Relaxed structures from a DFT study of Al on N's site in AlN (P63mc)

They can include metastable forms and reference structures, such as a clean host or a free molecule. Learned potentials proposed many of the starting structures, and made any amorphous part.

A periodic cell (Al151N149, charge +1, net moment 3 μB), relaxed in HSE06:
300
Lattice="15.5237 0 0 -7.7618 13.4439 0 0 0 14.9044" pbc="T T T"
Al -0.005 1.79 0
Al 9.318 1.79 0
Al 12.418 1.793 -0.001
Al -1.558 4.479 0
Al 10.87 4.479 0
Al 3.104 12.553 0
Al 6.209 12.553 0
Al 4.656 6.274 1.646
N 4.656 4.401 1.76
N 3.034 7.211 1.76
N 6.279 7.211 1.76
N -0.001 1.794 1.898
N 3.1 1.785 1.891
N 6.212 1.785 1.891
N 9.313 1.794 1.898
N 12.418 1.793 1.895
N -1.552 4.48 1.898
N 1.561 4.487 1.894
N 7.752 4.487 1.894
N 10.864 4.48 1.898
N -3.106 7.172 1.892
N -0.01 7.171 1.891
N 9.322 7.171 1.891
N 4.656 9.848 1.894
N -4.656 9.86 1.895
N -1.555 9.86 1.895
N 1.546 9.866 1.891
N 7.766 9.866 1.891
N -6.208 12.547 1.892
N -3.106 12.546 1.895
N -0.003 12.547 1.892
N 3.105 12.547 1.898
N 6.207 12.547 1.898
Al 1.547 0.892 2.478
Al 4.656 0.892 2.478
Al 7.765 0.892 2.478
Al 10.868 0.897 2.482
Al 13.969 0.897 2.482
Al 0.002 3.587 2.484
Al 3.109 3.578 2.47
Al 6.204 3.578 2.47
Al 9.311 3.587 2.484
Al 12.418 3.583 2.482
Al -1.559 6.273 2.478
Al 1.548 6.282 2.47
Al 7.764 6.282 2.47
Al 10.872 6.273 2.478
Al -3.106 8.963 2.48
Al -0.005 8.965 2.478
Al 3.095 8.962 2.47
Al 6.217 8.962 2.47
Al 9.317 8.965 2.478
Al 4.656 11.649 2.484
Al -4.658 11.652 2.48
Al -1.553 11.652 2.48
Al 1.549 11.658 2.478
Al 7.763 11.658 2.478
Al 4.656 6.274 4.035
N 1.535 0.878 4.376
N 4.656 0.884 4.384
N 7.778 0.878 4.376
N 10.869 0.898 4.379
N 13.967 0.898 4.379
N 3.074 3.513 4.381
N 6.238 3.513 4.381
N 0.003 3.587 4.384
N 9.31 3.587 4.384
N 12.418 3.582 4.379
N -1.577 6.268 4.376
N 1.474 6.284 4.381
N 7.838 6.284 4.381
N 10.89 6.268 4.376
N -3.106 8.963 4.379
N -0.011 8.969 4.384
N 3.056 9.025 4.381
N 6.256 9.025 4.381
N 9.324 8.969 4.384
N 4.656 11.647 4.384
N -4.658 11.652 4.379
N -1.553 11.652 4.379
N 1.544 11.675 4.376
N 7.768 11.675 4.376
Al 3.077 1.733 4.971
Al 6.235 1.733 4.971
Al -0.006 1.792 4.964
Al 9.318 1.792 4.964
Al 12.418 1.793 4.966
Al -1.557 4.478 4.964
Al 1.554 4.483 4.977
Al 7.758 4.483 4.977
Al 10.869 4.478 4.964
Al -3.106 7.173 4.968
Al -0.066 7.177 4.971
Al 9.379 7.177 4.971
Al -4.648 9.865 4.967
Al -1.563 9.865 4.967
Al 1.513 9.912 4.971
Al 4.656 9.856 4.977
Al 7.799 9.912 4.971
Al -6.208 12.546 4.968
Al -3.106 12.537 4.967
Al -0.003 12.546 4.968
Al 3.105 12.552 4.964
Al 6.207 12.552 4.964
Al 4.656 4.167 5.117
Al 2.832 7.327 5.117
Al 6.481 7.327 5.117
N -0.001 1.791 6.862
N 3.1 1.784 6.871
N 6.212 1.784 6.871
N 9.313 1.791 6.862
N 12.418 1.793 6.863
N -1.555 4.482 6.862
N 1.555 4.484 6.881
N 7.757 4.484 6.881
N 10.867 4.482 6.862
N -3.106 7.173 6.865
N -0.01 7.171 6.871
N 9.322 7.171 6.871
N -4.655 9.861 6.864
N -1.556 9.861 6.864
N 1.546 9.866 6.871
N 4.656 9.854 6.881
N 7.766 9.866 6.871
N -6.208 12.546 6.865
N -3.106 12.545 6.864
N -0.003 12.546 6.865
N 3.102 12.548 6.862
N 6.21 12.548 6.862
N 4.656 4.43 6.953
N 3.06 7.196 6.953
N 6.253 7.196 6.953
Al 10.867 0.897 7.449
Al 13.969 0.897 7.449
Al -0.009 3.58 7.449
Al 9.321 3.58 7.449
Al 12.418 3.583 7.449
Al 4.656 6.274 7.428
Al 4.656 11.661 7.449
Al 1.544 0.89 7.456
Al 4.656 0.888 7.456
Al 7.768 0.89 7.456
Al 3.078 3.562 7.503
Al 6.234 3.562 7.503
Al -1.563 6.271 7.456
Al 1.518 6.263 7.503
Al 7.794 6.263 7.503
Al 10.875 6.271 7.456
Al -3.106 8.964 7.453
Al -0.008 8.967 7.456
Al 3.096 8.997 7.503
Al 6.216 8.997 7.503
Al 9.321 8.967 7.456
Al -4.657 11.651 7.453
Al -1.554 11.651 7.453
Al 1.549 11.661 7.456
Al 7.763 11.661 7.456
N 1.548 0.894 9.349
N 4.656 0.892 9.349
N 7.765 0.894 9.349
N 10.867 0.897 9.346
N 13.969 0.897 9.346
N -0.007 3.581 9.345
N 9.32 3.581 9.345
N 12.418 3.584 9.346
N -1.557 6.272 9.349
N 4.656 6.274 9.349
N 10.869 6.272 9.349
N -3.106 8.963 9.349
N -0.004 8.965 9.349
N 9.317 8.965 9.349
N -4.658 11.652 9.349
N -1.553 11.652 9.349
N 1.551 11.656 9.349
N 4.656 11.659 9.345
N 7.761 11.656 9.349
N 3.096 3.578 9.386
N 6.216 3.578 9.386
N 1.542 6.271 9.386
N 7.771 6.271 9.386
N 3.102 8.973 9.386
N 6.211 8.973 9.386
Al -0.005 1.79 9.935
Al 3.102 1.776 9.941
Al 6.211 1.776 9.941
Al 9.317 1.79 9.935
Al 12.418 1.793 9.934
Al -1.557 4.479 9.935
Al 1.534 4.472 9.945
Al 4.656 4.484 9.945
Al 7.778 4.472 9.945
Al 10.87 4.479 9.935
Al -3.106 7.171 9.937
Al -0.017 7.177 9.941
Al 3.106 7.169 9.945
Al 6.206 7.169 9.945
Al 9.329 7.177 9.941
Al -4.654 9.861 9.937
Al -1.557 9.861 9.937
Al 1.538 9.869 9.941
Al 4.656 9.879 9.945
Al 7.775 9.869 9.941
Al -6.209 12.547 9.937
Al -3.106 12.543 9.937
Al -0.002 12.547 9.937
Al 3.104 12.552 9.935
Al 6.209 12.552 9.935
N -0.002 1.791 11.832
N 3.103 1.777 11.829
N 6.209 1.777 11.829
N 9.315 1.791 11.832
N 12.418 1.793 11.832
N -1.556 4.481 11.832
N 1.537 4.473 11.828
N 7.776 4.473 11.828
N 10.868 4.481 11.832
N -3.106 7.172 11.832
N -0.015 7.177 11.829
N 9.327 7.177 11.829
N -4.655 9.861 11.833
N -1.556 9.861 11.833
N 1.538 9.867 11.829
N 4.656 9.876 11.828
N 7.774 9.867 11.829
N -6.209 12.547 11.832
N -3.106 12.544 11.833
N -0.003 12.547 11.832
N 3.103 12.55 11.832
N 6.209 12.55 11.832
N 4.656 4.486 11.865
N 3.108 7.168 11.865
N 6.204 7.168 11.865
Al 1.547 0.891 12.419
Al 4.656 0.888 12.419
Al 7.766 0.891 12.419
Al 10.867 0.897 12.42
Al 13.969 0.897 12.42
Al -0.012 3.579 12.423
Al 3.082 3.567 12.388
Al 6.231 3.567 12.388
Al 9.325 3.579 12.423
Al 12.418 3.583 12.42
Al -1.56 6.272 12.419
Al 1.524 6.264 12.388
Al 4.656 6.274 12.441
Al 7.788 6.264 12.388
Al 10.873 6.272 12.419
Al -3.106 8.964 12.419
Al -0.008 8.967 12.419
Al 3.099 8.991 12.388
Al 6.213 8.991 12.388
Al 9.321 8.967 12.419
Al -4.657 11.651 12.419
Al -1.554 11.651 12.419
Al 1.549 11.658 12.419
Al 4.656 11.664 12.423
Al 7.763 11.658 12.419
N 1.544 0.891 14.315
N 4.656 0.895 14.316
N 7.769 0.891 14.315
N 10.867 0.897 14.317
N 13.969 0.897 14.317
N -0.008 3.581 14.319
N 3.069 3.557 14.274
N 6.243 3.557 14.274
N 9.321 3.581 14.319
N 12.418 3.583 14.317
N -1.562 6.27 14.315
N 1.51 6.258 14.274
N 7.803 6.258 14.274
N 10.875 6.27 14.315
N -3.106 8.963 14.316
N -0.002 8.964 14.316
N 3.097 9.007 14.274
N 6.216 9.007 14.274
N 9.315 8.964 14.316
N -4.658 11.651 14.316
N -1.553 11.651 14.316
N 1.55 11.661 14.315
N 4.656 11.66 14.319
N 7.762 11.661 14.315
N 4.656 6.274 14.438
Al 4.656 4.354 14.783
Al 2.993 7.234 14.783
Al 6.319 7.234 14.783
Al 3.093 1.773 14.899
Al 6.219 1.773 14.899
Al 1.541 4.475 14.893
Al 7.772 4.475 14.893
Al -3.106 7.172 14.902
Al -0.023 7.171 14.899
Al 9.335 7.171 14.899
Al -4.655 9.861 14.903
Al -1.556 9.861 14.903
Al 1.54 9.878 14.899
Al 4.656 9.872 14.893
Al 7.773 9.878 14.899
Al -6.209 12.547 14.902
Al -3.106 12.544 14.903
Al -0.002 12.547 14.902

A periodic cell (Al151N149, net moment 2 μB), relaxed in HSE06:
300
Lattice="15.5237 0 0 -7.7618 13.4439 0 0 0 14.9044" pbc="T T T"
Al -0.003 1.792 0.004
Al 9.315 1.792 0.004
Al 12.418 1.793 0.003
Al -1.555 4.481 0.004
Al 10.868 4.481 0.004
Al -3.105 7.171 0.001
Al -4.657 9.86 0.002
Al -1.553 9.86 0.002
Al -6.21 12.548 0.001
Al -3.105 12.548 0.002
Al -0.001 12.548 0.001
Al 3.104 12.55 0.004
Al 6.209 12.55 0.004
N 4.656 4.379 1.715
N 3.016 7.222 1.716
N 6.297 7.222 1.715
N -0.001 1.796 1.902
N 3.099 1.787 1.894
N 6.213 1.787 1.894
N 9.314 1.796 1.902
N 12.418 1.793 1.899
N -1.551 4.48 1.902
N 1.564 4.489 1.893
N 7.749 4.489 1.893
N 10.864 4.48 1.902
Al 4.657 6.274 1.889
N -3.105 7.172 1.896
N -0.008 7.17 1.894
N 9.321 7.17 1.894
N 4.656 9.845 1.893
N -4.656 9.86 1.899
N -1.554 9.86 1.899
N 1.549 9.866 1.894
N 7.764 9.867 1.894
N -6.209 12.548 1.896
N -3.105 12.547 1.899
N -0.002 12.548 1.896
N 3.107 12.548 1.902
N 6.206 12.548 1.902
Al 1.55 0.895 2.479
Al 4.656 0.898 2.478
Al 7.763 0.895 2.479
Al 10.867 0.898 2.485
Al 13.969 0.898 2.485
Al 0.01 3.592 2.486
Al 3.127 3.593 2.468
Al 6.186 3.593 2.469
Al 9.303 3.592 2.486
Al 12.418 3.584 2.485
Al -1.555 6.274 2.479
Al 1.57 6.29 2.469
Al 7.743 6.29 2.469
Al 10.868 6.274 2.479
Al 3.099 8.94 2.469
Al 6.214 8.94 2.469
Al -3.105 8.963 2.482
Al 0 8.963 2.478
Al 9.313 8.963 2.478
Al 4.656 11.64 2.486
Al -4.658 11.652 2.482
Al -1.553 11.652 2.482
Al 1.551 11.654 2.479
Al 7.762 11.654 2.479
Al 4.656 6.275 4.177
N 1.535 0.879 4.377
N 4.656 0.883 4.386
N 7.778 0.879 4.377
N 10.869 0.899 4.382
N 13.968 0.899 4.382
N 3.081 3.513 4.386
N 6.232 3.513 4.386
N 0.007 3.59 4.387
N 9.306 3.59 4.387
N 12.418 3.582 4.382
N -1.577 6.269 4.377
N 1.478 6.291 4.386
N 7.835 6.291 4.386
N 10.89 6.269 4.377
N -3.105 8.964 4.382
N -0.013 8.97 4.386
N 3.053 9.02 4.386
N 6.26 9.02 4.386
N 9.326 8.97 4.386
N 4.656 11.643 4.387
N -4.658 11.652 4.382
N -1.553 11.652 4.382
N 1.544 11.676 4.377
N 7.769 11.676 4.377
Al 3.078 1.737 4.97
Al 6.235 1.737 4.97
Al -0.003 1.794 4.964
Al 9.316 1.794 4.964
Al 12.418 1.793 4.967
Al -1.553 4.479 4.964
Al 1.567 4.491 4.977
Al 7.746 4.491 4.977
Al 10.866 4.479 4.964
Al -3.105 7.173 4.968
Al -0.062 7.177 4.971
Al 9.375 7.177 4.971
Al 4.656 9.842 4.977
Al -4.649 9.865 4.969
Al -1.562 9.865 4.969
Al 1.516 9.91 4.971
Al 7.797 9.91 4.971
Al -6.209 12.547 4.968
Al -3.105 12.538 4.969
Al -0.002 12.547 4.968
Al 3.106 12.55 4.964
Al 6.206 12.55 4.964
Al 4.656 4.17 5.156
Al 2.835 7.327 5.158
Al 6.479 7.327 5.157
N -0.001 1.791 6.864
N 3.096 1.777 6.872
N 6.216 1.777 6.873
N 9.314 1.791 6.864
N 12.418 1.793 6.866
N -1.556 4.483 6.864
N 1.554 4.484 6.884
N 7.759 4.484 6.884
N 10.869 4.483 6.864
N -3.105 7.174 6.866
N -0.019 7.173 6.873
N 9.332 7.173 6.873
N -4.654 9.862 6.867
N -1.557 9.862 6.867
N 1.541 9.875 6.873
N 4.656 9.857 6.885
N 7.772 9.875 6.873
N -6.207 12.547 6.866
N -3.105 12.544 6.867
N -0.004 12.547 6.866
N 3.102 12.55 6.864
N 6.211 12.55 6.864
N 4.656 4.389 6.999
N 3.023 7.218 7.001
N 6.29 7.218 7
Al 4.656 6.275 7.345
Al -0.009 3.581 7.449
Al 9.321 3.581 7.449
Al 4.656 11.661 7.449
Al 1.543 0.888 7.457
Al 4.656 0.889 7.456
Al 7.77 0.888 7.457
Al 10.868 0.898 7.451
Al 13.969 0.898 7.451
Al 3.072 3.552 7.514
Al 6.241 3.552 7.514
Al 12.418 3.584 7.451
Al -1.565 6.272 7.457
Al 1.506 6.264 7.514
Al 7.807 6.263 7.514
Al 10.878 6.272 7.457
Al -3.105 8.964 7.455
Al -0.008 8.967 7.456
Al 3.091 9.009 7.514
Al 6.222 9.008 7.514
Al 9.32 8.967 7.456
Al -4.657 11.652 7.455
Al -1.554 11.652 7.455
Al 1.548 11.664 7.457
Al 7.765 11.664 7.457
N 10.867 0.898 9.349
N 13.969 0.898 9.349
N -0.012 3.579 9.345
N 9.325 3.579 9.345
N 12.418 3.584 9.349
N 4.656 6.275 9.313
N 4.656 11.665 9.345
N 1.546 0.893 9.351
N 4.656 0.892 9.35
N 7.767 0.893 9.351
N 3.085 3.571 9.392
N 6.227 3.571 9.392
N -1.56 6.272 9.351
N 1.529 6.266 9.392
N 7.783 6.266 9.392
N 10.873 6.272 9.351
N -3.105 8.963 9.352
N -0.005 8.966 9.351
N 3.1 8.987 9.392
N 6.212 8.987 9.392
N 9.318 8.966 9.35
N -4.658 11.652 9.352
N -1.553 11.652 9.352
N 1.551 11.659 9.351
N 7.762 11.659 9.351
Al -0.005 1.791 9.939
Al 3.101 1.775 9.945
Al 6.212 1.775 9.945
Al 9.318 1.791 9.939
Al 12.418 1.793 9.937
Al -1.557 4.48 9.939
Al 1.531 4.47 9.948
Al 4.656 4.488 9.914
Al 7.782 4.47 9.948
Al 10.87 4.48 9.939
Al -3.105 7.171 9.942
Al -0.018 7.178 9.946
Al 3.11 7.168 9.914
Al 6.203 7.168 9.914
Al 9.331 7.178 9.945
Al -4.655 9.861 9.94
Al -1.556 9.861 9.94
Al 1.537 9.872 9.946
Al 4.656 9.884 9.948
Al 7.776 9.872 9.946
Al -6.21 12.548 9.942
Al -3.105 12.545 9.94
Al -0.001 12.548 9.942
Al 3.104 12.553 9.939
Al 6.209 12.553 9.939
N -0.003 1.791 11.835
N 3.103 1.774 11.83
N 6.21 1.774 11.83
N 9.315 1.791 11.836
N 12.418 1.793 11.835
N -1.556 4.482 11.836
N 1.534 4.472 11.825
N 4.656 4.481 11.83
N 7.779 4.472 11.825
N 10.869 4.482 11.836
N -3.105 7.172 11.836
N -0.018 7.18 11.831
N 3.103 7.171 11.83
N 6.209 7.171 11.83
N 9.331 7.18 11.831
N -4.654 9.862 11.836
N -1.557 9.862 11.836
N 1.535 9.87 11.831
N 4.656 9.88 11.825
N 7.778 9.87 11.831
N -6.209 12.548 11.836
N -3.105 12.544 11.836
N -0.002 12.548 11.836
N 3.103 12.551 11.836
N 6.21 12.551 11.836
Al 1.548 0.893 12.425
Al 4.656 0.89 12.424
Al 7.765 0.893 12.425
Al 10.867 0.897 12.425
Al 13.97 0.897 12.425
Al -0.009 3.581 12.427
Al 3.087 3.572 12.379
Al 6.225 3.572 12.379
Al 9.322 3.581 12.427
Al 12.418 3.585 12.425
Al -1.558 6.274 12.425
Al 1.532 6.267 12.379
Al 4.656 6.275 12.405
Al 7.781 6.267 12.379
Al 10.871 6.274 12.425
Al -3.105 8.964 12.424
Al -0.007 8.967 12.424
Al 3.101 8.984 12.379
Al 6.212 8.985 12.379
Al 9.32 8.967 12.424
Al -4.657 11.652 12.423
Al -1.554 11.652 12.424
Al 1.55 11.657 12.425
Al 4.656 11.662 12.427
Al 7.763 11.657 12.425
N 1.546 0.893 14.32
N 4.656 0.896 14.319
N 7.767 0.893 14.32
N 10.867 0.898 14.321
N 13.97 0.898 14.321
N -0.007 3.582 14.322
N 3.072 3.563 14.26
N 6.241 3.563 14.26
N 9.32 3.582 14.322
N 12.418 3.584 14.321
N -1.559 6.272 14.32
N 1.516 6.258 14.26
N 4.657 6.274 14.341
N 7.797 6.258 14.26
N 10.872 6.272 14.32
N -3.105 8.964 14.32
N -0.002 8.964 14.319
N 3.1 9.002 14.26
N 6.213 9.002 14.26
N 9.314 8.964 14.319
N -4.657 11.652 14.32
N -1.554 11.652 14.32
N 1.551 11.659 14.32
N 4.656 11.66 14.323
N 7.762 11.659 14.32
Al 4.656 4.401 14.772
Al 3.034 7.211 14.773
Al 6.279 7.211 14.772
Al 3.099 1.789 14.9
Al 6.214 1.789 14.9
Al 1.551 4.481 14.888
Al 7.762 4.481 14.888
Al -0.007 7.168 14.9
Al 9.32 7.168 14.9
Al 1.551 9.866 14.9
Al 4.656 9.861 14.889
Al 7.762 9.866 14.9

A periodic cell (Al151N149, charge -1, net moment 1 μB), relaxed in HSE06:
300
Lattice="15.5237 0 0 -7.7618 13.4439 0 0 0 14.9044" pbc="T T T"
Al 0 1.794 0.008
Al 9.312 1.794 0.008
Al 12.418 1.794 0.006
Al -1.552 4.481 0.008
Al 10.864 4.481 0.008
Al -3.106 7.169 0.004
Al 0.001 7.166 -0.001
Al -4.659 9.857 0.003
Al -1.552 9.857 0.004
Al -6.21 12.547 0.002
Al -3.106 12.547 0.004
Al -0.001 12.547 0.002
Al 3.104 12.55 0.007
Al 6.208 12.55 0.007
N 4.656 4.379 1.707
N 3.03 7.219 1.723
N 6.286 7.222 1.719
N 0 1.798 1.904
N 3.101 1.783 1.889
N 6.211 1.783 1.89
N 9.312 1.798 1.904
N 12.418 1.796 1.901
N -1.55 4.48 1.904
N 1.569 4.49 1.896
N 7.743 4.491 1.895
N 10.862 4.481 1.904
N -3.105 7.17 1.898
N -0.001 7.169 1.896
N 9.315 7.169 1.896
N -4.657 9.857 1.899
N -1.554 9.857 1.899
N 1.549 9.867 1.888
N 4.656 9.852 1.89
N 7.765 9.868 1.888
N -6.208 12.546 1.894
N -3.106 12.542 1.899
N -0.003 12.546 1.894
N 3.105 12.551 1.903
N 6.207 12.551 1.903
Al 4.66 6.269 2.001
Al 1.554 0.895 2.482
Al 4.656 0.895 2.48
Al 7.759 0.895 2.482
Al 10.865 0.901 2.489
Al 13.971 0.901 2.489
Al 0.017 3.596 2.492
Al 3.134 3.592 2.486
Al 6.178 3.593 2.486
Al 9.295 3.596 2.492
Al 12.418 3.588 2.489
Al -1.55 6.275 2.482
Al 1.585 6.292 2.482
Al 7.727 6.293 2.481
Al 10.862 6.275 2.482
Al 3.104 8.942 2.48
Al 6.209 8.942 2.479
Al -3.106 8.961 2.483
Al 0.005 8.962 2.48
Al 9.308 8.963 2.48
Al -4.659 11.65 2.483
Al -1.552 11.65 2.483
Al 4.656 11.642 2.491
Al 1.551 11.653 2.481
Al 7.762 11.653 2.481
Al 4.657 6.221 4.274
N 1.528 0.863 4.378
N 4.656 0.861 4.389
N 7.783 0.865 4.378
N 10.867 0.907 4.385
N 13.968 0.907 4.385
N 3.052 3.447 4.386
N 6.254 3.453 4.388
N 0.012 3.598 4.391
N 9.298 3.599 4.391
N 12.417 3.589 4.385
N -1.572 6.273 4.38
N 1.5 6.308 4.392
N 7.811 6.309 4.392
N 10.884 6.274 4.38
N -3.105 8.961 4.383
N -0.017 8.974 4.387
N 9.33 8.975 4.387
N 3.025 9.089 4.379
N 6.29 9.095 4.377
N -4.658 11.645 4.384
N -1.553 11.645 4.384
N 1.537 11.69 4.377
N 4.656 11.659 4.389
N 7.776 11.692 4.377
Al 3.073 1.709 4.978
Al 6.238 1.713 4.978
Al 0.003 1.8 4.964
Al 9.308 1.8 4.964
Al 12.418 1.799 4.968
Al -1.548 4.483 4.965
Al 1.597 4.498 4.974
Al 7.714 4.499 4.974
Al 10.859 4.483 4.965
Al -3.106 7.17 4.969
Al -0.044 7.178 4.972
Al 9.356 7.178 4.972
Al 4.656 9.843 4.968
Al -4.648 9.859 4.972
Al -1.563 9.859 4.972
Al 1.502 9.929 4.976
Al 7.812 9.931 4.976
Al -6.207 12.545 4.973
Al -3.105 12.527 4.973
Al -0.005 12.546 4.972
Al 3.103 12.555 4.964
Al 6.209 12.555 4.964
Al 4.649 4.148 5.131
Al 2.9 7.379 5.131
Al 6.411 7.385 5.125
N -0.001 1.79 6.866
N 3.092 1.754 6.881
N 6.22 1.755 6.88
N 9.313 1.79 6.866
N 12.418 1.795 6.868
N -1.556 4.482 6.866
N 1.557 4.48 6.884
N 7.755 4.481 6.884
N 10.868 4.482 6.866
N -3.106 7.172 6.868
N -0.024 7.173 6.874
N 9.336 7.173 6.874
N -4.653 9.858 6.87
N -1.558 9.858 6.87
N 1.534 9.882 6.879
N 4.656 9.864 6.882
N 7.778 9.883 6.879
N -6.207 12.542 6.871
N -3.106 12.534 6.872
N -0.005 12.542 6.871
N 3.1 12.554 6.866
N 6.212 12.554 6.866
N 4.655 4.342 7.016
N 3.011 7.233 6.996
N 6.3 7.233 6.992
Al 4.656 6.259 7.251
Al -0.004 3.583 7.445
Al 9.315 3.584 7.445
Al 4.656 11.663 7.445
Al 1.54 0.882 7.462
Al 4.656 0.882 7.461
Al 7.771 0.882 7.462
Al 10.866 0.901 7.451
Al 13.969 0.901 7.451
Al 3.073 3.538 7.51
Al 6.238 3.538 7.509
Al 12.418 3.586 7.452
Al -1.564 6.272 7.457
Al 1.513 6.267 7.497
Al 7.798 6.267 7.495
Al 10.875 6.272 7.457
Al -3.106 8.961 7.457
Al -0.006 8.965 7.458
Al 3.091 9.01 7.509
Al 6.221 9.01 7.508
Al 9.318 8.965 7.457
Al -4.658 11.647 7.459
Al -1.554 11.647 7.459
Al 1.548 11.665 7.462
Al 7.764 11.665 7.462
N -0.015 3.578 9.344
N 9.327 3.578 9.344
N 4.656 6.27 9.282
N 4.656 11.668 9.345
N 1.542 0.888 9.357
N 4.656 0.885 9.356
N 7.77 0.888 9.356
N 10.868 0.899 9.351
N 13.968 0.899 9.351
N 3.076 3.561 9.392
N 6.235 3.561 9.392
N 12.418 3.584 9.351
N -1.561 6.271 9.353
N 1.526 6.263 9.382
N 7.785 6.263 9.381
N 10.873 6.271 9.353
N -3.106 8.961 9.355
N -0.006 8.965 9.353
N 3.101 8.992 9.389
N 6.211 8.991 9.388
N 9.318 8.965 9.353
N -4.659 11.649 9.357
N -1.552 11.649 9.357
N 1.551 11.66 9.356
N 7.761 11.66 9.356
Al -0.005 1.791 9.94
Al 3.099 1.772 9.946
Al 6.213 1.772 9.945
Al 9.317 1.791 9.94
Al 12.418 1.794 9.938
Al -1.557 4.479 9.939
Al 1.531 4.47 9.942
Al 4.656 4.487 9.882
Al 7.781 4.47 9.941
Al 10.869 4.479 9.938
Al -3.106 7.169 9.943
Al -0.014 7.174 9.942
Al 3.115 7.162 9.886
Al 6.197 7.162 9.886
Al 9.326 7.174 9.941
Al -4.656 9.858 9.942
Al -1.556 9.858 9.942
Al 1.539 9.869 9.945
Al 4.656 9.884 9.944
Al 7.773 9.869 9.944
Al -6.211 12.545 9.945
Al -3.106 12.541 9.943
Al -0.001 12.546 9.945
Al 3.104 12.554 9.939
Al 6.208 12.554 9.939
N -0.003 1.791 11.837
N 3.103 1.77 11.831
N 6.21 1.77 11.83
N 9.315 1.791 11.837
N 12.418 1.794 11.837
N -1.556 4.481 11.837
N 1.533 4.472 11.821
N 4.656 4.477 11.807
N 7.779 4.472 11.821
N 10.868 4.481 11.837
N -3.106 7.17 11.839
N -0.017 7.177 11.829
N 3.102 7.171 11.808
N 6.21 7.171 11.808
N 9.329 7.178 11.828
N -4.654 9.859 11.837
N -1.557 9.859 11.838
N 1.536 9.869 11.831
N 4.656 9.881 11.823
N 7.777 9.869 11.83
N -6.209 12.546 11.839
N -3.106 12.54 11.838
N -0.002 12.546 11.84
N 3.103 12.552 11.837
N 6.209 12.552 11.837
Al 1.549 0.893 12.426
Al 4.656 0.889 12.424
Al 7.764 0.893 12.426
Al 10.866 0.898 12.427
Al 13.97 0.898 12.427
Al -0.006 3.583 12.429
Al 3.091 3.574 12.371
Al 6.221 3.574 12.371
Al 9.318 3.583 12.428
Al 12.418 3.586 12.427
Al -1.556 6.273 12.426
Al 1.539 6.268 12.376
Al 4.656 6.272 12.38
Al 7.774 6.268 12.375
Al 10.868 6.273 12.426
Al -3.106 8.962 12.426
Al -0.005 8.964 12.424
Al 3.102 8.976 12.374
Al 6.21 8.977 12.374
Al 9.317 8.964 12.423
Al -4.658 11.649 12.425
Al -1.554 11.649 12.426
Al 1.551 11.654 12.426
Al 4.656 11.659 12.428
Al 7.761 11.655 12.425
N 1.546 0.892 14.32
N 4.656 0.893 14.316
N 7.766 0.892 14.32
N 10.866 0.899 14.323
N 13.97 0.899 14.323
N -0.005 3.583 14.324
N 3.074 3.564 14.252
N 6.238 3.564 14.252
N 9.317 3.583 14.324
N 12.418 3.586 14.324
N -1.557 6.272 14.321
N 1.524 6.26 14.259
N 4.657 6.273 14.298
N 7.79 6.26 14.257
N 10.87 6.272 14.321
N -3.106 8.962 14.321
N -0.001 8.962 14.317
N 3.102 8.996 14.257
N 6.211 8.997 14.256
N 9.314 8.962 14.317
N -4.658 11.649 14.32
N -1.554 11.649 14.32
N 1.552 11.657 14.319
N 4.656 11.66 14.322
N 7.761 11.658 14.319
Al 4.656 4.417 14.773
Al 3.055 7.2 14.782
Al 6.259 7.201 14.779
Al 3.101 1.793 14.9
Al 6.211 1.793 14.9
Al 1.558 4.483 14.892
Al 7.754 4.483 14.891
Al 9.311 7.166 14.903
Al 1.555 9.862 14.899
Al 4.656 9.857 14.889
Al 7.758 9.862 14.899
